Relaxed structures from a DFT study of AlN (P63mc); wurtzite structure, in uniaxial strain normal to (11-20)

They can include metastable forms, forms that only their symmetry keeps from distorting, and reference structures, such as a clean host or a free molecule. Many lattices were held, and may come from another functional.

The crystal (AlN), relaxed in r2SCAN with its uniaxial tensile strain held at 1.2% and no other strain:
{"group": "Cmc2_1", "cell": {"a": 3.142, "b": 5.378, "c": 4.975}, "sites": [["Al", "4a", 0, 0.167, 0.5028], ["N", "4a", 0, 0.1678, 0.1202]]}

The crystal (AlN), relaxed in r2SCAN with its uniaxial tensile strain held at 3% and no other strain:
{"group": "Cmc2_1", "cell": {"a": 3.198, "b": 5.378, "c": 4.975}, "sites": [["Al", "4a", 0, 0.3325, 0.0035], ["N", "4a", 0, 0.3305, 0.6195]]}

The crystal (AlN), relaxed in r2SCAN with its uniaxial tensile strain held at 6% and no other strain:
{"group": "Cmc2_1", "cell": {"a": 3.291, "b": 5.378, "c": 4.975}, "sites": [["Al", "4a", 0, 0.3319, 0.0045], ["N", "4a", 0, 0.3281, 0.6185]]}

The crystal (AlN), relaxed in r2SCAN with its uniaxial tensile strain held at 9% and no other strain:
{"group": "Cmc2_1", "cell": {"a": 3.384, "b": 5.378, "c": 4.975}, "sites": [["Al", "4a", 0, 0.3318, 0.0052], ["N", "4a", 0, 0.3256, 0.6178]]}

The crystal (AlN), relaxed in r2SCAN with its uniaxial tensile strain held at 12% and no other strain:
{"group": "Cmc2_1", "cell": {"a": 3.477, "b": 5.378, "c": 4.975}, "sites": [["Al", "4a", 0, 0.3318, 0.0057], ["N", "4a", 0, 0.3236, 0.6173]]}

The crystal (AlN), relaxed in r2SCAN with its uniaxial tensile strain held at 15% and no other strain:
{"group": "Cmc2_1", "cell": {"a": 3.571, "b": 5.378, "c": 4.975}, "sites": [["Al", "4a", 0, 0.3323, 0.0059], ["N", "4a", 0, 0.3219, 0.6171]]}

The crystal (AlN), relaxed in r2SCAN with its uniaxial tensile strain held at 18% and no other strain:
{"group": "Cmc2_1", "cell": {"a": 3.664, "b": 5.378, "c": 4.975}, "sites": [["Al", "4a", 0, 0.333, 0.0058], ["N", "4a", 0, 0.3208, 0.6172]]}

The crystal (AlN), relaxed in r2SCAN with its uniaxial tensile strain held at 21% and no other strain:
{"group": "Cmc2_1", "cell": {"a": 3.757, "b": 5.378, "c": 4.975}, "sites": [["Al", "4a", 0, 0.1658, 0.5055], ["N", "4a", 0, 0.18, 0.1175]]}

The crystal (AlN), relaxed in r2SCAN with its uniaxial tensile strain held at 24% and no other strain:
{"group": "Cmc2_1", "cell": {"a": 3.85, "b": 5.378, "c": 4.975}, "sites": [["Al", "4a", 0, 0.1644, 0.5049], ["N", "4a", 0, 0.1804, 0.1181]]}

The crystal (AlN), relaxed in r2SCAN with its uniaxial tensile strain held at 30% and no other strain:
{"group": "Cmc2_1", "cell": {"a": 4.036, "b": 5.378, "c": 4.975}, "sites": [["Al", "4a", 0, 0.3393, 0.0032], ["N", "4a", 0, 0.3194, 0.6198]]}

The crystal (AlN), relaxed in r2SCAN with its uniaxial tensile strain held at 33% and no other strain:
{"group": "Cmc2_1", "cell": {"a": 4.129, "b": 5.378, "c": 4.975}, "sites": [["Al", "4a", 0, 0.3414, 0.0022], ["N", "4a", 0, 0.3196, 0.6208]]}

The crystal (AlN), relaxed in r2SCAN with its uniaxial tensile strain held at 36% and no other strain:
{"group": "Cmc2_1", "cell": {"a": 4.223, "b": 5.378, "c": 4.975}, "sites": [["Al", "4a", 0, 0.3436, 0.0012], ["N", "4a", 0, 0.3198, 0.6218]]}

The crystal (AlN), relaxed in r2SCAN with its uniaxial tensile strain held at 27% and no other strain:
{"group": "Cmc2_1", "cell": {"a": 3.943, "b": 5.378, "c": 4.975}, "sites": [["Al", "4a", 0, 0.1627, 0.5042], ["N", "4a", 0, 0.1807, 0.1188]]}

The crystal (AlN), relaxed in PBEsol with its uniaxial tensile strain held at 1.2% and no other strain:
{"group": "Cmc2_1", "cell": {"a": 3.152, "b": 5.394, "c": 4.985}, "sites": [["Al", "4a", 0, 0.167, 0.503], ["N", "4a", 0, 0.1678, 0.12]]}

The crystal (AlN), relaxed in PBEsol with its uniaxial tensile strain held at 3% and no other strain:
{"group": "Cmc2_1", "cell": {"a": 3.208, "b": 5.394, "c": 4.985}, "sites": [["Al", "4a", 0, 0.3325, 0.0038], ["N", "4a", 0, 0.3304, 0.6192]]}

The crystal (AlN), relaxed in PBEsol with its uniaxial tensile strain held at 6% and no other strain:
{"group": "Cmc2_1", "cell": {"a": 3.301, "b": 5.394, "c": 4.985}, "sites": [["Al", "4a", 0, 0.1681, 0.5049], ["N", "4a", 0, 0.1722, 0.1181]]}

The crystal (AlN), relaxed in PBEsol with its uniaxial tensile strain held at 9% and no other strain:
{"group": "Cmc2_1", "cell": {"a": 3.395, "b": 5.394, "c": 4.985}, "sites": [["Al", "4a", 0, 0.3316, 0.0057], ["N", "4a", 0, 0.3253, 0.6173]]}

The crystal (AlN), relaxed in PBEsol with its uniaxial tensile strain held at 12% and no other strain:
{"group": "Cmc2_1", "cell": {"a": 3.488, "b": 5.394, "c": 4.985}, "sites": [["Al", "4a", 0, 0.1684, 0.5063], ["N", "4a", 0, 0.1769, 0.1167]]}

The crystal (AlN), relaxed in PBEsol with its uniaxial tensile strain held at 15% and no other strain:
{"group": "Cmc2_1", "cell": {"a": 3.581, "b": 5.394, "c": 4.985}, "sites": [["Al", "4a", 0, 0.3319, 0.0066], ["N", "4a", 0, 0.3214, 0.6164]]}

The crystal (AlN), relaxed in PBEsol with its uniaxial tensile strain held at 18% and no other strain:
{"group": "Cmc2_1", "cell": {"a": 3.675, "b": 5.394, "c": 4.985}, "sites": [["Al", "4a", 0, 0.1675, 0.5066], ["N", "4a", 0, 0.1799, 0.1164]]}

The crystal (AlN), relaxed in PBEsol with its uniaxial tensile strain held at 21% and no other strain:
{"group": "Cmc2_1", "cell": {"a": 3.768, "b": 5.394, "c": 4.985}, "sites": [["Al", "4a", 0, 0.3335, 0.0063], ["N", "4a", 0, 0.3192, 0.6167]]}

The crystal (AlN), relaxed in PBEsol with its uniaxial tensile strain held at 24% and no other strain:
{"group": "Cmc2_1", "cell": {"a": 3.862, "b": 5.394, "c": 4.985}, "sites": [["Al", "4a", 0, 0.1652, 0.5058], ["N", "4a", 0, 0.1813, 0.1172]]}

The crystal (AlN), relaxed in PBEsol with its uniaxial tensile strain held at 30% and no other strain:
{"group": "Cmc2_1", "cell": {"a": 4.049, "b": 5.394, "c": 4.985}, "sites": [["Al", "4a", 0, 0.1619, 0.5043], ["N", "4a", 0, 0.1815, 0.1187]]}

The crystal (AlN), relaxed in PBEsol with its uniaxial tensile strain held at 33% and no other strain:
{"group": "Cmc2_1", "cell": {"a": 4.142, "b": 5.394, "c": 4.985}, "sites": [["Al", "4a", 0, 0.1599, 0.5034], ["N", "4a", 0, 0.1814, 0.1196]]}

The crystal (AlN), relaxed in PBEsol with its uniaxial tensile strain held at 36% and no other strain:
{"group": "Cmc2_1", "cell": {"a": 4.235, "b": 5.394, "c": 4.985}, "sites": [["Al", "4a", 0, 0.1579, 0.5024], ["N", "4a", 0, 0.1812, 0.1206]]}

The crystal (AlN), relaxed in PBEsol with its uniaxial tensile strain held at 27% and no other strain:
{"group": "Cmc2_1", "cell": {"a": 3.955, "b": 5.394, "c": 4.985}, "sites": [["Al", "4a", 0, 0.3363, 0.0052], ["N", "4a", 0, 0.3184, 0.6178]]}

The crystal (AlN), relaxed in RPBE with its uniaxial tensile strain held at 1.2% and no other strain:
{"group": "Cmc2_1", "cell": {"a": 3.184, "b": 5.449, "c": 5.045}, "sites": [["Al", "4a", 0, 0.3331, 0.0027], ["N", "4a", 0, 0.3322, 0.6203]]}

The crystal (AlN), relaxed in RPBE with its uniaxial tensile strain held at 3% and no other strain:
{"group": "Cmc2_1", "cell": {"a": 3.24, "b": 5.449, "c": 5.045}, "sites": [["Al", "4a", 0, 0.1674, 0.5034], ["N", "4a", 0, 0.1695, 0.1196]]}

The crystal (AlN), relaxed in RPBE with its uniaxial tensile strain held at 6% and no other strain:
{"group": "Cmc2_1", "cell": {"a": 3.334, "b": 5.449, "c": 5.045}, "sites": [["Al", "4a", 0, 0.3324, 0.0043], ["N", "4a", 0, 0.3279, 0.6187]]}

The crystal (AlN), relaxed in RPBE with its uniaxial tensile strain held at 9% and no other strain:
{"group": "Cmc2_1", "cell": {"a": 3.429, "b": 5.449, "c": 5.045}, "sites": [["Al", "4a", 0, 0.3322, 0.005], ["N", "4a", 0, 0.3257, 0.618]]}

The crystal (AlN), relaxed in RPBE with its uniaxial tensile strain held at 12% and no other strain:
{"group": "Cmc2_1", "cell": {"a": 3.523, "b": 5.449, "c": 5.045}, "sites": [["Al", "4a", 0, 0.3325, 0.0054], ["N", "4a", 0, 0.3236, 0.6176]]}

The crystal (AlN), relaxed in RPBE with its uniaxial tensile strain held at 15% and no other strain:
{"group": "Cmc2_1", "cell": {"a": 3.618, "b": 5.449, "c": 5.045}, "sites": [["Al", "4a", 0, 0.1669, 0.5054], ["N", "4a", 0, 0.1779, 0.1176]]}

The crystal (AlN), relaxed in RPBE with its uniaxial tensile strain held at 18% and no other strain:
{"group": "Cmc2_1", "cell": {"a": 3.712, "b": 5.449, "c": 5.045}, "sites": [["Al", "4a", 0, 0.3341, 0.0052], ["N", "4a", 0, 0.321, 0.6178]]}

The crystal (AlN), relaxed in RPBE with its uniaxial tensile strain held at 21% and no other strain:
{"group": "Cmc2_1", "cell": {"a": 3.806, "b": 5.449, "c": 5.045}, "sites": [["Al", "4a", 0, 0.3355, 0.0048], ["N", "4a", 0, 0.3203, 0.6182]]}

The crystal (AlN), relaxed in RPBE with its uniaxial tensile strain held at 24% and no other strain:
{"group": "Cmc2_1", "cell": {"a": 3.901, "b": 5.449, "c": 5.045}, "sites": [["Al", "4a", 0, 0.1629, 0.5041], ["N", "4a", 0, 0.18, 0.1189]]}

The crystal (AlN), relaxed in RPBE with its uniaxial tensile strain held at 30% and no other strain:
{"group": "Cmc2_1", "cell": {"a": 4.089, "b": 5.449, "c": 5.045}, "sites": [["Al", "4a", 0, 0.3411, 0.0022], ["N", "4a", 0, 0.3198, 0.6208]]}

The crystal (AlN), relaxed in RPBE with its uniaxial tensile strain held at 33% and no other strain:
{"group": "Cmc2_1", "cell": {"a": 4.184, "b": 5.449, "c": 5.045}, "sites": [["Al", "4a", 0, 0.3433, 0.0012], ["N", "4a", 0, 0.32, 0.6218]]}

The crystal (AlN), relaxed in RPBE with its uniaxial tensile strain held at 27% and no other strain:
{"group": "Cmc2_1", "cell": {"a": 3.995, "b": 5.449, "c": 5.045}, "sites": [["Al", "4a", 0, 0.3389, 0.0033], ["N", "4a", 0, 0.3197, 0.6197]]}
